Relaxed structures from a DFT study of interstitial O at the coincidence interface of C54 TiSi2(001) with Ti-terminated TiN(111)

They can include metastable forms and reference structures, such as a clean host or a free molecule. Learned potentials proposed many of the starting structures, and made any amorphous part.

A slab (N57OSi84Ti118, net moment 9.8 μB), relaxed in r2SCAN with the first 59 atoms held:
260
Lattice="11.873 4.1324 0 2.3153 12.3972 0 0 0 33.44" pbc="T T F"
N 5.993 2.881 12.629
N 10.833 10.036 12.637
N 9.554 12.662 12.638
N 11.152 15.067 12.637
N 1.489 0.721 12.671
N 3.136 3.07 12.661
N 10.489 5.062 12.72
N 7.623 5.269 12.656
N 4.684 5.479 12.679
N 1.853 5.725 12.714
N 12.097 7.457 12.729
N 9.222 7.666 12.7
N 6.315 7.886 12.724
N 3.45 8.088 12.681
N 7.937 10.29 12.687
N 5.061 10.464 12.736
N 2.166 10.709 12.698
N 12.441 12.46 12.67
N 6.671 12.865 12.661
Ti 6.109 4.567 13.722
Ti 10.93 11.698 13.731
Ti 4.564 2.109 13.843
Ti 7.717 6.919 13.849
Ti 9.324 9.356 13.83
Ti 5.141 12.143 13.834
Ti 1.655 2.391 13.873
Ti 8.968 4.285 13.901
Ti 3.227 4.673 13.916
Ti 4.81 7.104 13.888
Ti 1.941 7.447 13.91
Ti 12.232 9.164 13.885
Ti 3.497 9.743 13.884
Ti 8.077 11.992 13.892
Ti 2.341 12.381 13.874
Ti 12.467 14.15 13.855
Ti 9.672 14.332 13.866
Ti 10.572 6.721 13.986
Ti 6.492 9.552 13.988
Si 6.182 6.657 16.047
Si 10.833 9.557 16.049
Si 13.532 13.508 16.039
Si 8.488 13.602 16.032
Si 1.203 1.204 16.094
Si 3.486 2.709 16.054
Si 8.522 5.519 16.061
Si 8.543 10.79 16.062
Si 3.856 11.013 16.078
Si 10.798 15.091 16.07
Ti 6.071 3.892 16.218
Si 3.765 5.577 16.19
Si 1.316 6.602 16.196
Ti 10.915 12.4 16.217
Ti 1.279 3.96 16.28
Ti 10.782 3.991 16.3
Ti 3.899 8.213 16.301
Ti 8.494 8.15 16.286
Ti 6.212 12.269 16.264
Si 6.184 9.599 16.443
Si 10.831 6.714 16.457
Ti 4.488 2.155 6.504
Ti 1.608 2.373 6.511
Ti 8.991 4.333 6.507
Ti 6.106 4.551 6.503
Ti 3.222 4.767 6.507
Ti 10.603 6.722 6.513
Ti 7.722 6.941 6.51
Ti 4.84 7.161 6.512
Ti 1.958 7.377 6.51
Ti 12.215 9.114 6.511
Ti 9.335 9.328 6.511
Ti 6.455 9.549 6.514
Ti 3.575 9.77 6.515
Ti 10.95 11.723 6.502
Ti 8.069 11.939 6.505
Ti 5.189 12.158 6.512
Ti 2.312 12.38 6.511
Ti 12.569 14.12 6.505
Ti 9.687 14.336 6.499
N 2.988 1.429 7.669
N 7.487 3.607 7.662
N 4.602 3.824 7.663
N 1.723 4.041 7.671
N 11.983 5.781 7.675
N 9.105 5.998 7.674
N 6.219 6.217 7.67
N 3.337 6.436 7.67
N 10.717 8.387 7.674
N 7.835 8.604 7.674
N 4.955 8.823 7.676
N 2.077 9.044 7.673
N 12.332 10.782 7.669
N 9.449 10.995 7.667
N 6.569 11.213 7.671
N 3.691 11.435 7.677
N 11.066 13.393 7.662
N 8.183 13.608 7.662
N 12.685 15.787 7.67
Ti 1.488 0.704 8.904
Ti 5.984 2.88 8.884
Ti 3.102 3.097 8.897
Ti 10.485 5.057 8.91
Ti 7.602 5.276 8.893
Ti 4.717 5.491 8.892
Ti 1.841 5.707 8.904
Ti 12.099 7.447 8.909
Ti 9.216 7.665 8.908
Ti 6.334 7.882 8.91
Ti 3.455 8.1 8.91
Ti 10.832 10.054 8.895
Ti 7.947 10.27 8.903
Ti 5.069 10.488 8.909
Ti 2.19 10.711 8.903
Ti 12.447 12.45 8.89
Ti 9.564 12.664 8.885
Ti 6.682 12.879 8.895
Ti 11.183 15.062 8.893
N 4.486 2.15 10.164
N 1.604 2.374 10.187
N 8.989 4.336 10.173
N 6.1 4.553 10.16
N 3.214 4.766 10.177
N 10.604 6.72 10.19
N 7.723 6.94 10.186
N 4.831 7.161 10.185
N 1.955 7.378 10.178
N 12.216 9.111 10.184
N 9.331 9.321 10.183
N 6.448 9.542 10.194
N 3.571 9.766 10.191
N 10.947 11.72 10.165
N 8.058 11.936 10.171
N 5.184 12.152 10.183
N 12.565 14.125 10.173
N 9.678 14.332 10.156
N 14.18 16.515 10.19
Ti 7.493 3.609 11.426
Ti 4.593 3.826 11.432
Ti 6.208 6.224 11.443
Ti 12.336 10.777 11.444
Ti 9.438 10.984 11.431
Ti 11.062 13.397 11.429
Ti 8.186 13.605 11.437
Ti 2.983 1.427 11.451
Ti 1.724 4.044 11.482
Ti 11.985 5.787 11.489
Ti 9.107 5.997 11.475
Ti 3.337 6.426 11.472
Ti 10.723 8.378 11.472
Ti 7.82 8.6 11.484
Ti 4.952 8.828 11.498
Ti 2.057 9.044 11.457
Ti 6.563 11.204 11.478
Ti 3.681 11.436 11.461
Ti 12.684 15.79 11.473
Ti 4.931 1.94 18.236
Ti 12.07 14.343 18.237
Si 7.369 3.345 18.297
Si 2.593 3.355 18.337
Si 4.871 4.683 18.311
Ti 7.312 6.073 18.323
Si 2.538 8.789 18.335
Ti 9.69 10.207 18.317
Si 2.58 11.588 18.317
Si 12.117 11.599 18.309
Si 4.859 12.962 18.301
Si 9.62 12.951 18.291
Si 9.641 4.725 18.388
Ti 2.557 6.07 18.387
Ti 12.094 6.058 18.423
Si 4.992 7.451 18.402
Si 9.687 7.471 18.434
Si 7.31 8.808 18.423
Si 12.011 8.815 18.398
Ti 4.899 10.227 18.4
Si 7.354 11.556 18.363
Si 4.996 3.319 20.444
Si 7.25 12.961 20.444
Si 12 12.964 20.437
Si 0.166 0.515 20.492
Ti 2.567 1.944 20.474
Si 2.532 4.676 20.498
Si 7.269 4.665 20.483
Ti 4.942 6.047 20.498
Ti 9.681 6.07 20.539
Si 7.349 7.447 20.523
Si 2.589 7.465 20.489
Si 12.087 7.476 20.52
Si 4.915 8.804 20.492
Si 9.652 8.836 20.524
Ti 2.545 10.204 20.466
Ti 7.318 10.208 20.52
Ti 12.062 10.228 20.492
Si 4.96 11.628 20.482
Si 9.717 11.626 20.462
Ti 9.65 14.344 20.453
Si 12.055 15.72 20.455
Si 1.361 2.625 22.643
Si 6.122 2.63 22.622
Ti 3.768 4.01 22.608
Ti 8.527 4.021 22.611
Si 1.405 5.378 22.632
Si 6.176 5.394 22.646
Si 10.952 5.379 22.606
Si 3.706 6.736 22.589
Ti 6.105 8.121 22.625
Ti 10.877 8.149 22.643
Si 3.752 9.516 22.572
Si 6.071 10.881 22.587
Si 10.802 10.891 22.588
Ti 3.733 12.281 22.596
Ti 8.466 12.274 22.606
Ti 13.22 12.266 22.597
Si 6.135 13.684 22.567
Si 10.883 13.661 22.579
Si 13.186 15.023 22.595
Si 8.462 6.766 22.676
Si 8.526 9.511 22.683
Si 1.476 1.23 24.739
Si 3.754 2.632 24.739
Si 3.699 5.41 24.745
Si 10.819 6.636 24.717
Si 1.284 6.749 24.739
Ti 3.733 8.141 24.695
Si 6.133 9.539 24.718
Si 3.743 10.86 24.68
Ti 6.128 12.29 24.686
Si 13.283 13.666 24.715
Si 10.852 14.994 24.709
Ti 1.327 3.986 24.826
Ti 6.122 4.008 24.834
Ti 10.908 4.005 24.773
Si 8.512 5.399 24.802
Si 6.061 6.775 24.798
Si 10.884 9.625 24.773
Si 8.41 10.892 24.781
Ti 10.855 12.264 24.758
Si 8.556 13.655 24.77
Ti 8.534 8.127 24.911
Si 10.897 8.068 26.63
Si 7.586 3.232 26.839
Si 2.554 8.877 26.84
Si 2.702 11.504 26.77
Ti 5.034 1.998 26.856
Si 2.704 3.222 26.852
Si 4.664 4.807 26.91
Si 9.575 4.85 26.933
Ti 12.153 5.898 26.869
Ti 7.179 5.975 26.919
Ti 2.352 6.074 26.879
Si 4.823 7.47 26.909
Si 7.094 8.997 26.903
Ti 4.886 10.195 26.863
Ti 9.566 10.256 26.922
Si 7.221 11.681 26.914
Si 4.973 12.906 26.865
Ti 12.149 14.412 26.853
Si 12.112 11.884 26.957
Si 9.742 12.988 26.974
Si 8.842 7.741 27.733
O 12.568 10.571 27.846

A slab (N57Si84Ti118, net moment 9.9 μB), relaxed in r2SCAN with the first 59 atoms held:
259
Lattice="11.873 4.1324 0 2.3153 12.3972 0 0 0 33.44" pbc="T T F"
N 5.993 2.881 12.629
N 10.833 10.036 12.637
N 9.554 12.662 12.638
N 11.152 15.067 12.637
N 1.489 0.721 12.671
N 3.136 3.07 12.661
N 10.489 5.062 12.72
N 7.623 5.269 12.656
N 4.684 5.479 12.679
N 1.853 5.725 12.714
N 12.097 7.457 12.729
N 9.222 7.666 12.7
N 6.315 7.886 12.724
N 3.45 8.088 12.681
N 7.937 10.29 12.687
N 5.061 10.464 12.736
N 2.166 10.709 12.698
N 12.441 12.46 12.67
N 6.671 12.865 12.661
Ti 6.109 4.567 13.722
Ti 10.93 11.698 13.731
Ti 4.564 2.109 13.843
Ti 7.717 6.919 13.849
Ti 9.324 9.356 13.83
Ti 5.141 12.143 13.834
Ti 1.655 2.391 13.873
Ti 8.968 4.285 13.901
Ti 3.227 4.673 13.916
Ti 4.81 7.104 13.888
Ti 1.941 7.447 13.91
Ti 12.232 9.164 13.885
Ti 3.497 9.743 13.884
Ti 8.077 11.992 13.892
Ti 2.341 12.381 13.874
Ti 12.467 14.15 13.855
Ti 9.672 14.332 13.866
Ti 10.572 6.721 13.986
Ti 6.492 9.552 13.988
Si 6.182 6.657 16.047
Si 10.833 9.557 16.049
Si 13.532 13.508 16.039
Si 8.488 13.602 16.032
Si 1.203 1.204 16.094
Si 3.486 2.709 16.054
Si 8.522 5.519 16.061
Si 8.543 10.79 16.062
Si 3.856 11.013 16.078
Si 10.798 15.091 16.07
Ti 6.071 3.892 16.218
Si 3.765 5.577 16.19
Si 1.316 6.602 16.196
Ti 10.915 12.4 16.217
Ti 1.279 3.96 16.28
Ti 10.782 3.991 16.3
Ti 3.899 8.213 16.301
Ti 8.494 8.15 16.286
Ti 6.212 12.269 16.264
Si 6.184 9.599 16.443
Si 10.831 6.714 16.457
Ti 4.488 2.155 6.504
Ti 1.608 2.373 6.511
Ti 8.991 4.333 6.507
Ti 6.106 4.551 6.503
Ti 3.222 4.767 6.507
Ti 10.603 6.722 6.513
Ti 7.722 6.941 6.51
Ti 4.84 7.161 6.512
Ti 1.958 7.377 6.51
Ti 12.215 9.114 6.511
Ti 9.335 9.328 6.511
Ti 6.455 9.548 6.514
Ti 3.575 9.77 6.515
Ti 10.95 11.723 6.503
Ti 8.069 11.939 6.505
Ti 5.189 12.158 6.512
Ti 2.312 12.38 6.511
Ti 12.569 14.12 6.505
Ti 9.687 14.336 6.499
N 2.988 1.429 7.669
N 7.487 3.607 7.662
N 4.602 3.824 7.663
N 1.723 4.041 7.671
N 11.983 5.781 7.675
N 9.105 5.998 7.674
N 6.219 6.217 7.67
N 3.337 6.436 7.67
N 10.717 8.386 7.674
N 7.835 8.604 7.674
N 4.955 8.823 7.676
N 2.077 9.044 7.673
N 12.332 10.782 7.669
N 9.449 10.995 7.667
N 6.569 11.213 7.671
N 3.691 11.435 7.677
N 11.066 13.393 7.662
N 8.183 13.608 7.662
N 12.685 15.787 7.67
Ti 1.488 0.704 8.904
Ti 5.984 2.88 8.884
Ti 3.102 3.097 8.897
Ti 10.485 5.057 8.91
Ti 7.602 5.276 8.893
Ti 4.717 5.491 8.892
Ti 1.841 5.707 8.904
Ti 12.099 7.447 8.909
Ti 9.216 7.665 8.908
Ti 6.334 7.882 8.91
Ti 3.455 8.1 8.91
Ti 10.832 10.054 8.895
Ti 7.947 10.27 8.903
Ti 5.069 10.488 8.909
Ti 2.19 10.711 8.903
Ti 12.447 12.45 8.89
Ti 9.564 12.664 8.885
Ti 6.682 12.879 8.895
Ti 11.183 15.062 8.893
N 4.486 2.15 10.164
N 1.604 2.374 10.188
N 8.989 4.336 10.173
N 6.1 4.553 10.16
N 3.214 4.766 10.177
N 10.604 6.72 10.19
N 7.723 6.94 10.186
N 4.831 7.161 10.185
N 1.955 7.378 10.179
N 12.216 9.111 10.184
N 9.33 9.321 10.183
N 6.448 9.542 10.194
N 3.571 9.765 10.191
N 10.947 11.72 10.165
N 8.058 11.936 10.171
N 5.184 12.152 10.183
N 12.565 14.125 10.173
N 9.678 14.332 10.156
N 14.18 16.515 10.19
Ti 7.493 3.609 11.426
Ti 4.593 3.826 11.432
Ti 6.208 6.224 11.443
Ti 12.336 10.777 11.444
Ti 9.438 10.984 11.431
Ti 11.062 13.397 11.429
Ti 8.186 13.605 11.437
Ti 2.983 1.427 11.451
Ti 1.724 4.044 11.482
Ti 11.985 5.787 11.489
Ti 9.107 5.997 11.475
Ti 3.337 6.426 11.472
Ti 10.723 8.378 11.473
Ti 7.82 8.6 11.484
Ti 4.952 8.828 11.498
Ti 2.057 9.044 11.457
Ti 6.563 11.204 11.478
Ti 3.681 11.436 11.461
Ti 12.684 15.79 11.474
Ti 4.93 1.94 18.232
Ti 12.067 14.342 18.236
Si 7.368 3.345 18.293
Si 2.593 3.357 18.334
Si 4.875 4.69 18.308
Ti 7.314 6.077 18.322
Si 2.537 8.791 18.336
Ti 9.691 10.207 18.316
Si 2.576 11.587 18.321
Si 12.117 11.598 18.311
Si 9.617 12.946 18.287
Si 4.858 12.96 18.301
Si 9.644 4.727 18.384
Ti 2.559 6.074 18.388
Ti 12.094 6.058 18.424
Si 4.995 7.457 18.407
Si 9.688 7.474 18.433
Si 7.31 8.81 18.426
Si 12.012 8.817 18.401
Ti 4.898 10.226 18.405
Si 7.353 11.553 18.362
Si 4.99 3.32 20.425
Si 7.245 12.959 20.436
Si 12.006 12.964 20.437
Ti 9.653 14.34 20.443
Si 12.056 15.72 20.448
Si 0.168 0.515 20.496
Ti 2.566 1.946 20.467
Si 2.532 4.679 20.494
Si 7.274 4.667 20.473
Ti 4.938 6.052 20.498
Ti 9.68 6.073 20.53
Si 7.352 7.449 20.527
Si 2.591 7.468 20.495
Si 12.086 7.477 20.517
Si 4.908 8.806 20.507
Si 9.65 8.837 20.528
Ti 2.554 10.198 20.473
Ti 7.316 10.21 20.526
Ti 12.061 10.231 20.499
Si 4.959 11.629 20.491
Si 9.718 11.624 20.458
Si 1.365 2.626 22.64
Si 6.12 2.64 22.572
Ti 3.775 4.013 22.589
Ti 8.535 4.024 22.607
Si 1.412 5.375 22.625
Si 6.188 5.407 22.611
Si 10.947 5.403 22.594
Si 3.712 6.759 22.611
Ti 6.119 8.131 22.633
Ti 10.88 8.15 22.642
Si 3.756 9.516 22.626
Si 6.056 10.866 22.597
Si 10.795 10.9 22.597
Ti 3.719 12.268 22.612
Ti 8.456 12.267 22.591
Ti 13.215 12.256 22.6
Si 10.872 13.645 22.58
Si 6.121 13.672 22.563
Si 13.188 15.014 22.567
Si 8.475 6.764 22.694
Si 8.527 9.51 22.692
Si 1.446 1.257 24.745
Si 3.715 2.631 24.714
Ti 10.911 3.996 24.701
Si 3.763 5.393 24.719
Si 10.848 6.647 24.737
Si 6.101 9.541 24.743
Si 3.657 10.882 24.747
Ti 6.076 12.28 24.686
Si 8.475 13.689 24.703
Si 13.235 13.675 24.693
Si 10.807 14.997 24.7
Ti 1.335 4.01 24.817
Ti 6.16 4.01 24.755
Si 8.605 5.387 24.831
Si 1.342 6.716 24.755
Si 6.158 6.752 24.772
Ti 3.74 8.13 24.792
Si 10.896 9.625 24.762
Si 8.395 10.919 24.78
Ti 10.834 12.273 24.787
Ti 8.553 8.137 24.927
Si 10.984 8.14 26.66
Ti 4.969 2.026 26.845
Si 2.711 3.332 26.827
Si 7.506 3.267 26.833
Si 4.838 4.747 26.825
Si 2.337 8.866 26.805
Si 9.467 13.048 26.834
Ti 11.957 14.218 26.826
Ti 12.151 5.888 26.894
Ti 7.313 5.977 26.918
Ti 2.655 6.164 26.876
Si 5.081 7.397 26.887
Si 7.093 9.078 26.934
Ti 4.824 10.249 26.861
Ti 9.595 10.313 26.933
Si 12.138 11.347 26.866
Si 2.366 11.464 26.909
Si 7.201 11.724 26.918
Si 4.993 12.978 26.874
Si 9.803 4.513 27.002
Si 8.898 7.843 27.723

A slab (N57OSi84Ti118, net moment 9.8 μB), relaxed in r2SCAN with the first 59 atoms held:
260
Lattice="11.873 4.1324 0 2.3153 12.3972 0 0 0 33.44" pbc="T T F"
N 5.993 2.881 12.629
N 10.833 10.036 12.637
N 9.554 12.662 12.638
N 11.152 15.067 12.637
N 1.489 0.721 12.671
N 3.136 3.07 12.661
N 10.489 5.062 12.72
N 7.623 5.269 12.656
N 4.684 5.479 12.679
N 1.853 5.725 12.714
N 12.097 7.457 12.729
N 9.222 7.666 12.7
N 6.315 7.886 12.724
N 3.45 8.088 12.681
N 7.937 10.29 12.687
N 5.061 10.464 12.736
N 2.166 10.709 12.698
N 12.441 12.46 12.67
N 6.671 12.865 12.661
Ti 6.109 4.567 13.722
Ti 10.93 11.698 13.731
Ti 4.564 2.109 13.843
Ti 7.717 6.919 13.849
Ti 9.324 9.356 13.83
Ti 5.141 12.143 13.834
Ti 1.655 2.391 13.873
Ti 8.968 4.285 13.901
Ti 3.227 4.673 13.916
Ti 4.81 7.104 13.888
Ti 1.941 7.447 13.91
Ti 12.232 9.164 13.885
Ti 3.497 9.743 13.884
Ti 8.077 11.992 13.892
Ti 2.341 12.381 13.874
Ti 12.467 14.15 13.855
Ti 9.672 14.332 13.866
Ti 10.572 6.721 13.986
Ti 6.492 9.552 13.988
Si 6.182 6.657 16.047
Si 10.833 9.557 16.049
Si 13.532 13.508 16.039
Si 8.488 13.602 16.032
Si 1.203 1.204 16.094
Si 3.486 2.709 16.054
Si 8.522 5.519 16.061
Si 8.543 10.79 16.062
Si 3.856 11.013 16.078
Si 10.798 15.091 16.07
Ti 6.071 3.892 16.218
Si 3.765 5.577 16.19
Si 1.316 6.602 16.196
Ti 10.915 12.4 16.217
Ti 1.279 3.96 16.28
Ti 10.782 3.991 16.3
Ti 3.899 8.213 16.301
Ti 8.494 8.15 16.286
Ti 6.212 12.269 16.264
Si 6.184 9.599 16.443
Si 10.831 6.714 16.457
Ti 4.488 2.155 6.504
Ti 1.608 2.373 6.51
Ti 8.991 4.333 6.507
Ti 6.106 4.551 6.503
Ti 3.222 4.767 6.507
Ti 10.603 6.722 6.513
Ti 7.722 6.941 6.51
Ti 4.84 7.161 6.512
Ti 1.958 7.377 6.51
Ti 12.215 9.114 6.511
Ti 9.335 9.328 6.511
Ti 6.455 9.548 6.514
Ti 3.575 9.77 6.515
Ti 10.95 11.723 6.502
Ti 8.069 11.939 6.505
Ti 5.189 12.158 6.512
Ti 2.312 12.38 6.511
Ti 12.569 14.12 6.505
Ti 9.687 14.336 6.499
N 2.988 1.429 7.669
N 7.487 3.607 7.662
N 4.602 3.824 7.663
N 1.723 4.041 7.671
N 11.983 5.781 7.675
N 9.105 5.998 7.674
N 6.219 6.217 7.67
N 3.337 6.436 7.67
N 10.717 8.386 7.674
N 7.835 8.604 7.674
N 4.955 8.823 7.676
N 2.077 9.044 7.673
N 12.332 10.782 7.669
N 9.449 10.995 7.667
N 6.569 11.213 7.671
N 3.691 11.435 7.677
N 11.066 13.393 7.662
N 8.183 13.608 7.662
N 12.685 15.787 7.67
Ti 1.488 0.704 8.904
Ti 5.984 2.88 8.884
Ti 3.102 3.097 8.897
Ti 10.485 5.057 8.91
Ti 7.602 5.276 8.893
Ti 4.717 5.49 8.892
Ti 1.841 5.707 8.904
Ti 12.099 7.447 8.909
Ti 9.216 7.665 8.908
Ti 6.334 7.882 8.91
Ti 3.455 8.1 8.91
Ti 10.832 10.054 8.895
Ti 7.947 10.27 8.903
Ti 5.069 10.488 8.909
Ti 2.19 10.711 8.903
Ti 12.447 12.45 8.89
Ti 9.564 12.664 8.885
Ti 6.682 12.879 8.895
Ti 11.184 15.062 8.893
N 4.486 2.15 10.164
N 1.604 2.374 10.188
N 8.989 4.336 10.173
N 6.1 4.553 10.16
N 3.214 4.766 10.177
N 10.604 6.72 10.19
N 7.723 6.94 10.186
N 4.831 7.161 10.185
N 1.955 7.378 10.178
N 12.216 9.111 10.184
N 9.331 9.321 10.183
N 6.448 9.542 10.194
N 3.571 9.765 10.191
N 10.947 11.72 10.165
N 8.058 11.936 10.171
N 5.184 12.152 10.183
N 12.565 14.125 10.172
N 9.678 14.332 10.156
N 14.18 16.515 10.19
Ti 7.493 3.609 11.426
Ti 4.593 3.826 11.432
Ti 6.208 6.224 11.443
Ti 12.336 10.777 11.444
Ti 9.438 10.984 11.431
Ti 11.062 13.397 11.428
Ti 8.186 13.605 11.437
Ti 2.983 1.427 11.451
Ti 1.724 4.044 11.482
Ti 11.985 5.787 11.489
Ti 9.107 5.996 11.475
Ti 3.337 6.426 11.472
Ti 10.722 8.378 11.472
Ti 7.82 8.6 11.484
Ti 4.952 8.828 11.498
Ti 2.057 9.044 11.457
Ti 6.563 11.204 11.478
Ti 3.681 11.435 11.461
Ti 12.684 15.79 11.473
Ti 4.931 1.94 18.239
Ti 12.07 14.345 18.238
Si 7.369 3.344 18.294
Si 2.59 3.351 18.339
Si 4.871 4.684 18.309
Ti 7.31 6.074 18.319
Si 2.542 8.798 18.338
Ti 9.694 10.208 18.313
Si 2.581 11.592 18.328
Si 12.117 11.603 18.305
Si 4.854 12.96 18.309
Si 9.622 12.95 18.289
Si 9.638 4.722 18.385
Ti 2.556 6.072 18.389
Ti 12.09 6.053 18.426
Si 4.992 7.457 18.403
Si 9.685 7.468 18.43
Si 7.315 8.813 18.422
Si 12.008 8.812 18.391
Ti 4.903 10.232 18.407
Si 7.356 11.56 18.362
Si 4.995 3.319 20.445
Si 12.006 12.967 20.435
Ti 9.651 14.345 20.444
Si 0.165 0.521 20.521
Ti 2.575 1.942 20.484
Si 2.534 4.679 20.499
Si 7.271 4.664 20.472
Ti 4.94 6.049 20.493
Ti 9.694 6.064 20.534
Si 7.339 7.444 20.505
Si 2.589 7.472 20.49
Si 12.095 7.476 20.512
Si 4.904 8.81 20.5
Si 9.657 8.838 20.506
Ti 2.545 10.209 20.483
Ti 7.306 10.217 20.519
Ti 12.066 10.229 20.48
Si 4.959 11.633 20.507
Si 9.721 11.625 20.453
Si 7.244 12.96 20.451
Si 12.068 15.72 20.457
Si 1.356 2.617 22.619
Si 6.112 2.621 22.611
Ti 3.765 3.998 22.606
Ti 8.524 4.008 22.599
Si 1.403 5.395 22.619
Si 6.169 5.385 22.631
Si 3.715 6.754 22.589
Si 8.463 6.755 22.624
Ti 6.118 8.135 22.617
Ti 10.868 8.14 22.627
Si 3.765 9.537 22.596
Si 8.523 9.523 22.627
Si 6.074 10.894 22.638
Si 10.823 10.882 22.578
Ti 3.726 12.277 22.635
Ti 8.485 12.282 22.596
Ti 13.228 12.284 22.601
Si 6.141 13.658 22.607
Si 10.885 13.674 22.557
Si 13.191 15.031 22.632
Si 10.934 5.389 22.656
Si 3.754 2.62 24.741
Si 3.712 5.417 24.724
Si 8.486 5.395 24.73
Ti 3.75 8.142 24.717
Si 6.169 9.527 24.747
Si 10.898 9.553 24.743
Si 3.762 10.863 24.744
Si 8.485 10.868 24.736
Ti 10.877 12.286 24.69
Si 10.86 14.991 24.712
Si 1.408 1.272 24.758
Ti 1.364 4.001 24.783
Ti 6.129 3.999 24.828
Ti 10.91 4.01 24.846
Si 1.311 6.774 24.755
Si 6.046 6.763 24.752
Si 10.831 6.77 24.759
Ti 8.473 8.117 24.774
Ti 6.121 12.288 24.803
Si 8.553 13.643 24.756
Si 13.303 13.65 24.755
Ti 5.009 1.924 26.84
Ti 7.197 5.998 26.823
Si 7.436 11.518 26.849
Si 2.705 3.246 26.88
Si 7.541 3.194 26.851
Si 4.72 4.812 26.863
Si 9.493 4.829 26.885
Ti 2.461 6.068 26.88
Ti 12.013 6.082 26.858
Si 4.882 7.485 26.92
Si 2.611 8.759 26.913
Si 11.919 8.782 26.851
Ti 5.017 10.191 26.878
Ti 9.72 10.241 26.924
Si 2.754 11.47 26.879
Si 12.009 11.713 26.896
Si 9.749 12.929 26.909
Si 4.753 13.027 26.897
Ti 12.134 14.386 26.861
Si 9.678 7.539 26.973
Si 7.388 8.871 26.966
O 8.838 8.703 28.08
